Relaxed structures: amorphous Sb35Ge16Se49

A learned potential made each cell by melting and quenching, and DFT then relaxed it at 0 K.

A cell of the glass, with its volume free (Ge16Sb34Se48), relaxed in r2SCAN+rVV10:
98
Lattice="14.2245 0 0 0 14.2245 0 0 0 14.2245" pbc="T T T"
Se 8.187 10.716 0.003
Se 7.739 2.328 0.112
Se 6.706 6.279 0.131
Sb 12.534 6.123 0.274
Se 13.825 3.175 0.389
Se 12.351 13.206 0.864
Se 10.684 8.055 1.141
Ge 9.399 3.64 1.186
Ge 6.69 9.306 1.339
Se 1.748 11.829 1.5
Sb 3.26 8.024 1.607
Se 0.678 8.301 1.71
Sb 4.146 3.526 1.801
Ge 3.588 0.868 1.906
Se 10.746 1.919 2.052
Sb 11.929 10.372 2.06
Se 5.241 11.308 2.055
Sb 0.368 13.909 2.254
Se 8.558 13.151 2.431
Se 8.477 5.143 2.748
Se 8.262 9.101 3.357
Se 12.465 5.589 3.456
Ge 6.515 12.768 3.528
Ge 4.24 9.714 3.62
Sb 6.511 3.622 3.683
Se 5.196 0.426 3.846
Sb 9.76 11.332 3.843
Se 3.266 6.581 3.858
Ge 0.014 7.351 3.972
Se 13.483 12.293 4.027
Sb 1.893 4.229 4.114
Se 13.328 2.18 4.503
Se 12.362 9.111 4.493
Sb 10.718 2.516 4.597
Sb 5.775 6.2 4.694
Se 1.744 0.41 4.88
Sb 10.847 7.006 4.965
Ge 6.409 9.346 4.996
Sb 2.251 10.512 5.322
Se 10.519 0.167 5.641
Se 6.822 11.72 5.633
Sb 13.279 14.222 5.868
Sb 3.545 2.904 6.231
Sb 3.226 13.097 6.338
Sb 1.359 5.859 6.495
Se 7.831 2.659 6.861
Se 3.748 8.973 6.859
Se 8.074 6.09 7.007
Se 9.634 9.463 7.112
Sb 6.304 0.55 7.274
Sb 4.304 5.517 7.255
Sb 12.495 6.631 7.381
Se 14.019 10.082 7.416
Sb 0.959 3.144 7.544
Sb 7.23 8.518 7.511
Se 11.532 4.218 7.721
Ge 9.644 1.795 8.468
Sb 1.46 13.468 8.65
Sb 6.76 4.659 8.847
Se 8.232 13.836 8.92
Se 4.822 1.582 9.09
Sb 10.664 8.136 9.139
Ge 1.321 10.879 9.122
Se 5.2 11.805 9.194
Se 11.484 12.32 9.246
Ge 12.487 10.128 9.279
Sb 3.478 9.328 9.41
Ge 2.923 5.356 9.661
Se 1.451 7.348 9.745
Se 1.572 3.439 10.082
Sb 11.054 4.497 10.295
Se 8.793 3.193 10.44
Se 7.276 6.891 10.385
Sb 3.719 13.626 10.425
Se 8.418 10.373 10.487
Se 12.519 2.388 10.635
Se 14.148 10.385 11.015
Ge 10.193 11.805 11.169
Sb 7.257 0.057 11.318
Sb 6.335 11.431 11.678
Ge 3.936 5.615 11.857
Se 5.075 3.518 12.022
Se 12.912 6.898 12.01
Ge 0.926 7.948 12.225
Se 3.088 11.188 12.174
Sb 5.698 7.527 12.321
Se 9.559 13.721 12.417
Se 11.433 10.387 12.638
Sb 13.19 13.552 12.664
Se 1.377 0.289 12.951
Sb 12.004 1.923 13.099
Sb 9.454 8.75 13.064
Sb 1.959 3.177 13.51
Se 10.356 4.934 13.609
Se 2.245 5.877 13.568
Ge 2.82 12.793 13.839
Ge 5.987 3.955 14.168
Se 4.789 14.114 14.198

A cell of the glass, with its volume free (Ge16Sb36Se50), relaxed in r2SCAN+rVV10:
102
Lattice="14.5069 0 0 0 14.5069 0 0 0 14.5069" pbc="T T T"
Sb 13.867 6.876 0.245
Sb 14.335 1.96 0.606
Sb 3.252 2.633 0.563
Se 8.907 5.509 0.832
Se 1.692 5.788 0.846
Se 6.497 8.289 0.818
Se 10.726 8.319 1.135
Ge 6.59 5.886 1.159
Ge 9.458 3.165 1.429
Se 12.057 0.938 1.46
Se 3.373 0.242 1.555
Se 6.937 2.625 1.831
Sb 2.145 10.094 2.233
Se 12.191 11.829 2.244
Se 13.369 4.157 2.436
Se 8.202 10.921 2.383
Se 9.321 14.327 2.376
Sb 6.735 14.5 2.435
Se 4.59 11.229 2.468
Sb 0.997 0.22 2.612
Se 14.187 8.361 2.744
Ge 12.124 9.491 2.663
Sb 8.854 8.456 2.954
Ge 2.077 5.687 3.219
Sb 3.763 3.629 3.3
Ge 11.965 2.432 3.365
Sb 6.143 5.157 3.737
Sb 10.014 12.111 3.746
Ge 2.88 7.975 3.825
Se 9.928 3.334 3.94
Se 5.331 7.716 4.048
Sb 0.094 4.679 4.689
Se 10.842 9.216 4.665
Ge 4.413 11.481 4.79
Se 0.511 11.72 4.797
Sb 1.03 1.924 4.966
Se 4.155 13.846 5.202
Se 12.977 1.371 5.251
Se 6.863 1.861 5.368
Se 6.303 10.697 5.955
Ge 2.356 10.836 5.958
Sb 12.668 11.699 6.09
Se 2.335 8.435 6.15
Sb 7.55 14.056 6.412
Se 5.032 5.005 6.546
Sb 13.648 7.63 6.518
Se 8.261 7.781 6.495
Sb 5.764 8.186 6.762
Se 9.568 0.886 7.352
Sb 6.479 3.197 7.559
Se 11.679 6.239 7.573
Ge 4.001 13.666 7.564
Sb 1.844 4.683 7.722
Se 9.784 11.645 7.664
Se 8.909 4.481 7.829
Sb 13.476 13.868 7.787
Se 13.297 9.902 7.855
Se 2.609 0.971 8.228
Se 2.925 11.574 8.176
Se 6.108 13.98 8.604
Sb 14.146 3.1 8.787
Ge 8.783 6.901 8.789
Sb 0.694 7.086 8.897
Sb 10.82 13.783 9
Ge 13.103 5.504 9.358
Sb 10.162 9.808 9.491
Se 6.489 6.52 9.658
Sb 14.44 12.028 9.774
Sb 3.635 5.177 9.95
Se 6.074 10.438 9.956
Sb 9.007 3.031 10.1
Se 11.405 2.009 10.153
Ge 2.941 1.47 10.591
Se 4.836 2.981 10.7
Ge 8.196 10.994 10.912
Se 8.203 13.379 11.102
Se 0.191 14.355 11.085
Sb 11.965 11.602 11.169
Sb 5.491 8.323 11.293
Sb 0.705 2.823 11.465
Ge 11.869 5.743 11.506
Se 9.553 5.065 11.601
Se 1.761 5.176 11.73
Se 11.265 8.036 12.008
Se 3.96 14.304 11.988
Sb 2.523 12.071 12.111
Sb 0.699 8.418 12.55
Ge 11.522 1.635 12.743
Se 9.066 1.644 13.135
Sb 7.799 7.965 13.07
Se 11.83 13.504 13.128
Se 8.483 10.458 13.208
Se 12.995 4.659 13.264
Sb 12.814 9.845 13.292
Se 4.312 10.793 13.447
Ge 14.2 14.129 13.428
Se 5.374 5.219 13.722
Sb 8.715 13.619 13.702
Sb 5.851 2.61 13.83
Se 0.777 12.11 14.145
Sb 3.005 8.659 14.326
Se 6.214 13.859 14.476

A cell of the glass, with its volume free (Ge16Sb34Se48), relaxed in r2SCAN+rVV10:
98
Lattice="14.2637 0 0 0 14.2637 0 0 0 14.2637" pbc="T T T"
Se 0.068 8.314 0.18
Ge 14.089 0.857 0.531
Se 6.773 2.431 0.795
Sb 3.806 12.905 1.232
Se 6.813 7.673 1.316
Sb 5.342 10.48 1.276
Sb 9.471 2.317 1.371
Sb 5.389 5.263 1.471
Se 10.901 11.874 1.474
Sb 0.8 11.278 1.631
Se 12.428 1.84 2.107
Se 3.237 3.171 2.07
Se 9.592 4.835 2.062
Se 3.35 6.926 2.105
Se 7.88 13.518 2.076
Se 14.173 5.003 2.219
Ge 13.728 7.333 2.245
Sb 1.173 13.831 2.845
Se 11.435 7.533 2.883
Ge 2.149 5.11 3.012
Sb 3.188 10.679 3.159
Sb 5.585 14.114 3.168
Sb 8.134 7.055 3.739
Sb 13.297 10.41 3.777
Sb 12.794 0.003 3.98
Sb 11.336 5.124 4.011
Sb 8.424 11.833 3.985
Se 0.578 8.314 4.119
Sb 6.283 4.945 4.242
Se 5.806 11.824 4.428
Sb 8.276 1.602 4.858
Sb 4.308 6.867 5.193
Se 6.796 8.775 5.21
Se 2.427 4.967 5.334
Sb 2.391 12.691 5.286
Sb 14.214 2.073 5.483
Se 2.488 1.234 5.653
Se 14.165 11.831 5.823
Se 8.812 13.575 5.912
Se 10.513 2.444 6.042
Se 9.713 6.087 5.983
Sb 5.954 2.401 6.537
Se 2.324 9.086 6.719
Se 13.255 5.826 6.925
Se 9.727 10.511 6.942
Sb 11.779 8.69 7.037
Ge 7.801 9.159 7.41
Se 5.415 0.037 7.52
Ge 9.811 4.172 7.574
Se 4.865 6.57 7.778
Se 13.843 1.495 7.975
Sb 11.813 14.176 7.992
Ge 3.091 0.567 8.109
Sb 0.106 10.105 8.104
Se 5.872 10.507 8.11
Ge 4.15 8.812 8.199
Se 2.4 12.427 8.475
Sb 7.445 3.571 8.759
Ge 11.719 5.396 8.793
Sb 0.79 5.594 8.839
Sb 8.251 7.158 9.114
Sb 8.187 0.788 9.328
Se 12.861 12.262 9.59
Sb 11.18 7.921 9.742
Se 3.494 3.308 9.757
Se 10.717 1.186 9.99
Se 8.625 11.667 10.201
Ge 0.852 12.899 10.216
Se 13.299 4.23 10.309
Sb 14.197 7.939 10.264
Se 3.388 8.484 10.436
Ge 3.331 0.988 10.625
Se 0.894 0.811 11.071
Sb 5.223 4.535 11.209
Se 4.925 12.195 11.35
Sb 6.623 7.975 11.378
Ge 6.799 10.669 11.432
Se 7.276 0.566 11.794
Ge 3.389 10.478 11.801
Sb 10.294 4.695 11.917
Se 1.155 11.286 12.011
Se 11.462 10.117 12.336
Ge 9.719 11.671 12.335
Sb 14.014 6.235 12.645
Ge 6.081 2.409 12.754
Se 3.369 5.285 12.993
Se 8.036 5.316 12.986
Se 12.702 13.825 13.033
Se 3.895 1.353 13.257
Se 10.654 2.552 13.286
Se 11.516 6.468 13.342
Se 0.328 2.996 13.544
Sb 8.571 7.934 13.568
Se 3.909 9.198 13.741
Se 7.812 10.914 13.666
Ge 2.617 3.258 13.969
Sb 10.277 13.705 14.006
Ge 12.746 11.386 14.083

A cell of the glass, with its volume free (Ge16Sb36Se50), relaxed in r2SCAN+rVV10:
102
Lattice="14.4322 0 0 0 14.4322 0 0 0 14.4322" pbc="T T T"
Se 4.58 5.611 0.033
Sb 7.115 5.938 0.005
Ge 9.79 10.871 0.015
Se 10.736 5.376 0.06
Sb 12.418 11.451 0.302
Se 1.208 13.89 0.313
Ge 7.474 3.35 0.513
Sb 0.826 5.615 0.617
Sb 1.283 2.7 0.732
Ge 9.895 3.292 1.104
Ge 10.115 7.483 1.507
Ge 4.137 7.554 1.497
Se 8.879 0.041 1.859
Se 12.442 8.4 2.016
Se 8.567 10.547 2.041
Se 12.509 0.212 2.081
Se 4.684 0.621 2.085
Sb 1.221 9.67 2.118
Se 3.713 10.781 2.139
Sb 7.038 12.656 2.1
Sb 2.334 13.224 2.589
Se 6.468 3.78 2.721
Sb 3.262 2.688 2.867
Sb 13.551 6.178 2.964
Se 6.123 7.827 3.008
Sb 13.54 2.368 3.13
Se 2.9 6.049 3.131
Se 10.52 3.326 3.333
Se 0.205 11.715 3.306
Sb 10.622 0.097 3.864
Se 1.404 1.182 4.069
Sb 1.123 7.77 4.413
Se 10.745 11.886 4.404
Sb 5.15 5.997 4.55
Sb 7.804 2.686 4.652
Sb 7.202 13.224 4.943
Se 13.404 9.375 5.432
Se 11.033 7.004 5.455
Sb 4.656 14.373 5.628
Se 2.622 11.22 5.71
Se 7.914 5.063 5.836
Sb 0.138 4.046 5.923
Se 5.42 2.408 5.96
Sb 8.593 8.921 6.105
Se 13.219 0.306 6.168
Se 2.746 4.313 6.525
Se 4.636 7.727 6.502
Ge 0.433 10.885 6.603
Sb 6.592 11.039 6.673
Se 11.24 3.142 6.76
Ge 10.108 5.238 6.777
Ge 10.895 12.161 6.756
Sb 0.836 1.574 7.255
Ge 13.275 12.653 7.285
Ge 12.307 8.038 7.37
Sb 9.364 14.283 7.476
Sb 2.564 6.614 7.697
Se 10.311 10.016 7.774
Sb 3.865 10.517 7.938
Se 13.794 5.519 7.975
Ge 5.283 14.001 8.193
Sb 7.564 7.288 8.394
Se 1.001 9.711 8.645
Se 7.583 2.867 8.732
Sb 7.469 12.636 8.902
Se 9.924 6.177 8.966
Sb 12.241 3.699 9.221
Se 3.577 12.717 9.275
Sb 5.227 1.948 9.44
Se 14.271 2.156 9.562
Se 13.795 13.165 9.558
Sb 10.723 0.526 9.938
Sb 4.055 5.668 10.057
Se 7.737 9.26 10.109
Ge 14.34 11.012 10.389
Ge 8.523 1.781 10.616
Sb 0.452 6.948 10.83
Se 4.096 8.166 10.845
Se 12.496 9.59 10.809
Sb 10.557 12.287 11.148
Se 6.564 0.599 11.324
Se 1.99 4.884 11.399
Se 2.754 0.895 11.532
Se 12.581 5.94 11.553
Ge 6.328 8.154 11.701
Se 7.252 5.968 11.831
Se 1.518 11.14 12.12
Se 9.276 3.337 12.224
Se 12.487 13.05 12.736
Ge 2.508 13.325 12.795
Se 8.638 12.313 12.921
Se 0.944 8.256 12.993
Se 13.05 2.531 13.1
Sb 3.658 2.733 13.185
Se 4.672 12.483 13.28
Sb 12.745 8.793 13.393
Sb 10.707 1.579 13.646
Ge 13.013 4.867 13.678
Se 9.752 8.586 13.671
Se 6.395 9.301 13.812
Sb 3.878 10.07 13.98
Sb 5.931 1.171 14.209

A cell of the glass, with its volume free (Ge16Sb34Se48), relaxed in r2SCAN+rVV10:
98
Lattice="14.3334 0 0 0 14.3334 0 0 0 14.3334" pbc="T T T"
Se 12.245 9.397 0.223
Sb 0.648 9.813 0.239
Se 9.99 13.15 0.252
Se 1.09 7.237 0.451
Se 3.616 9.554 0.567
Se 11.512 3.641 0.729
Ge 10.834 5.929 0.733
Sb 3.296 1.057 0.914
Se 8.481 1.62 1.22
Sb 8.276 5.585 1.374
Se 1.083 14.138 1.418
Sb 7.349 10.735 1.646
Ge 4.724 11.422 1.573
Sb 12.114 12.723 1.71
Se 0.842 3.598 1.847
Sb 12.389 7.67 2.127
Se 12.082 0.885 2.715
Ge 0.049 1.498 2.716
Sb 3.77 7.896 2.658
Se 0.309 10.205 2.794
Ge 8.236 3.364 2.857
Se 6.704 13.745 3.172
Sb 6.579 8.487 3.346
Se 5.881 3.432 3.404
Se 10.813 11.523 3.535
Se 3.657 12.021 3.63
Sb 9.921 7.829 3.674
Ge 2.488 9.95 3.787
Ge 11.797 3.646 4.078
Se 0.495 6.416 4.305
Sb 8.884 13.46 4.57
Se 9.443 2.906 4.827
Se 2.66 3.195 4.932
Ge 0.591 1.818 5.157
Se 11.147 5.969 5.21
Sb 6.331 5.112 5.353
Sb 6.305 0.566 5.466
Se 4.213 6.692 5.464
Se 6.154 9.875 5.503
Ge 8.209 11.09 5.8
Ge 13.177 7.162 5.942
Sb 12.71 9.889 5.862
Se 1.715 9.404 6.011
Sb 1.998 5.433 6.136
Se 13.138 3.061 6.187
Sb 9.957 9.101 6.225
Se 13.036 13.463 6.17
Sb 1.198 13.98 6.677
Se 5.084 12.95 6.774
Ge 3.889 2.028 6.967
Se 5.679 3.744 7.4
Se 9.721 13.661 7.824
Se 7.76 6.981 7.867
Ge 9.604 5.29 7.992
Sb 2.835 10.686 7.966
Ge 8.24 11.763 8.218
Sb 13.492 5.793 8.282
Sb 12.178 12.984 8.6
Sb 12.778 10.071 8.778
Se 2.564 2.985 8.891
Ge 6.17 13.072 8.873
Se 11.241 6.884 8.975
Sb 0.684 1.252 9.097
Sb 2.812 7.981 9.074
Se 0.696 11.495 9.176
Sb 8.838 1.881 9.316
Se 0.216 7.897 9.438
Se 6.244 1.125 9.482
Se 9.72 10.315 9.476
Se 6.062 9.484 9.961
Sb 8.249 8.167 10.082
Sb 11.944 1.405 10.277
Se 8.462 4.469 10.257
Se 4.853 5.586 10.413
Se 4.445 12.66 10.506
Se 12.187 3.909 11.237
Sb 1.441 13.992 11.44
Se 1.358 5.032 11.476
Se 9.641 0.955 11.565
Se 2.866 8.67 11.573
Se 12.488 12.058 11.827
Ge 3.239 6.356 11.992
Se 7.929 12.418 11.96
Sb 5.477 0.28 12.075
Ge 10.009 4.318 12.139
Sb 6.076 10.635 12.347
Sb 3.02 1.875 12.426
Sb 6.374 5.633 12.507
Sb 13.154 0.135 12.636
Se 10.364 6.617 12.791
Sb 13.876 6.316 12.896
Sb 10.165 11.241 12.87
Se 6.404 3.067 12.983
Sb 13.823 3.571 13.879
Ge 8.532 3.447 14.021
Se 7.509 9.028 13.958
Se 4.288 5.962 14.061
Se 4.049 13.071 14.234

A cell of the glass, with its volume free (Ge16Sb36Se50), relaxed in r2SCAN+rVV10:
102
Lattice="14.5437 0 0 0 14.5437 0 0 0 14.5437" pbc="T T T"
Sb 9.288 5.219 0.144
Se 2.494 8.785 0.14
Sb 3.361 1.766 0.159
Se 9.513 7.841 0.327
Se 5.966 6.53 0.82
Se 11.883 2.033 1.055
Se 2.676 4.871 1.146
Se 13.649 7.849 1.318
Sb 14.23 1.041 1.375
Se 8.304 1.79 1.45
Sb 7.902 10.839 1.56
Se 5.357 10.342 1.66
Sb 6.363 0.078 1.784
Sb 13.961 10.508 1.762
Sb 10.286 0.142 1.89
Se 11.395 10.691 2.27
Se 13.896 4.506 2.432
Se 13.382 13.452 2.578
Sb 10.584 8.254 2.695
Sb 4.369 5.836 2.922
Sb 2.878 12.84 2.949
Ge 0.724 6.497 3.123
Se 5.71 3.64 3.207
Se 7.66 12.868 3.208
Se 10.322 4.549 3.387
Se 8.374 9.323 3.604
Se 2.777 10.275 3.572
Se 2.459 1.561 3.83
Sb 0.366 10.367 4.552
Sb 12.599 4.427 4.691
Sb 0.585 13.31 4.66
Sb 10.2 0.564 4.779
Ge 0.892 3.193 4.834
Se 12.598 1.508 4.918
Se 2.389 5.086 4.943
Se 13.547 7.177 4.893
Sb 8.808 3.173 4.991
Sb 4.391 2.616 5.223
Sb 4.648 12.779 5.237
Se 5.979 0.488 5.257
Ge 11.671 12.233 5.853
Se 8.906 7.677 6.375
Sb 6.529 8.795 6.429
Sb 5.599 6.004 6.665
Se 12.318 9.992 6.81
Se 9.243 11.934 6.879
Se 2.717 13.464 6.926
Se 10.256 4.103 6.989
Sb 0.183 7.192 7.248
Se 3.386 9.616 7.307
Ge 12.805 1.266 7.433
Sb 0.807 2.533 7.519
Se 12.912 13.401 7.722
Sb 2.939 6.141 7.946
Sb 10.005 9.617 8.004
Se 8.752 1.018 8.201
Sb 13.586 4.76 8.265
Sb 6.314 12.225 8.424
Sb 2.238 11.495 8.598
Ge 10.769 2.361 8.819
Se 6.57 5.078 8.892
Se 6.927 9.699 8.866
Sb 9.087 5.744 9.023
Ge 9.974 13.261 8.958
Se 5.262 0.915 9.174
Ge 4.046 8.21 9.337
Sb 2.518 3.808 9.576
Se 12.039 7.441 9.682
Sb 13.488 9.6 10.04
Se 1.638 0.057 10.204
Se 4.327 11.916 10.229
Ge 11.244 11.193 10.26
Ge 7.497 0.875 10.436
Se 0.506 5.257 10.378
Se 7.838 12.79 10.421
Ge 11.502 0.39 10.682
Ge 3.947 14.318 10.752
Se 2.211 8.991 10.864
Se 13.298 2.064 11.033
Sb 9.33 3.651 11.135
Se 12.886 12.892 11.18
Se 8.541 7.547 11.269
Ge 0.555 1.036 12.117
Se 3.726 6.085 12.138
Sb 11.043 7.605 12.18
Se 10.062 10.831 12.397
Sb 7.499 5.465 12.459
Se 5.799 9.438 12.57
Se 10.122 0.209 12.725
Ge 3.663 8.427 12.663
Se 13.633 9.707 12.695
Sb 11.444 4.777 12.759
Se 1.629 2.898 13.083
Ge 4.229 14.229 13.198
Sb 11.524 12.703 13.472
Se 5.394 3.001 13.628
Sb 0.411 7.654 13.573
Se 3.033 12.178 13.656
Sb 6.764 13.44 13.668
Se 0.147 13.999 13.831
Ge 5.212 11.274 14.018
Ge 4.504 5.169 14.18
